Relaxed crystal structures

Ba2AlNbO6 (Fm-3m), relaxed in r2SCAN:
{"group": "Fm-3m", "cell": {"a": 7.976}, "sites": [["Nb", "4a", 0, 0, 0], ["Ba", "8c", 0.25, 0.25, 0.25], ["Al", "4b", 0.5, 0.5, 0.5], ["O", "24e", 0.2524, 0, 0]]}

Ba2BiAlO6 (Fm-3m), relaxed in r2SCAN:
{"group": "Fm-3m", "cell": {"a": 8.128}, "sites": [["Bi", "4a", 0, 0, 0], ["Ba", "8c", 0.25, 0.25, 0.25], ["Al", "4b", 0.5, 0.5, 0.5], ["O", "24e", 0.2597, 0, 0]]}

Ra2BiAlO6 (Fm-3m), relaxed in r2SCAN:
{"group": "Fm-3m", "cell": {"a": 8.252}, "sites": [["Bi", "4a", 0, 0, 0], ["Ra", "8c", 0.25, 0.25, 0.25], ["Al", "4b", 0.5, 0.5, 0.5], ["O", "24e", 0.2596, 0, 0]]}

Ba2AlAtO6 (Fm-3m), relaxed in r2SCAN:
{"group": "Fm-3m", "cell": {"a": 8.217}, "sites": [["At", "4a", 0, 0, 0], ["Ba", "8c", 0.25, 0.25, 0.25], ["Al", "4b", 0.5, 0.5, 0.5], ["O", "24e", 0.2624, 0, 0]]}

Ba2AlIO6 (Fm-3m), relaxed in r2SCAN:
{"group": "Fm-3m", "cell": {"a": 8.134}, "sites": [["I", "4a", 0, 0, 0], ["Ba", "8c", 0.25, 0.25, 0.25], ["Al", "4b", 0.5, 0.5, 0.5], ["O", "24e", 0.2593, 0, 0]]}
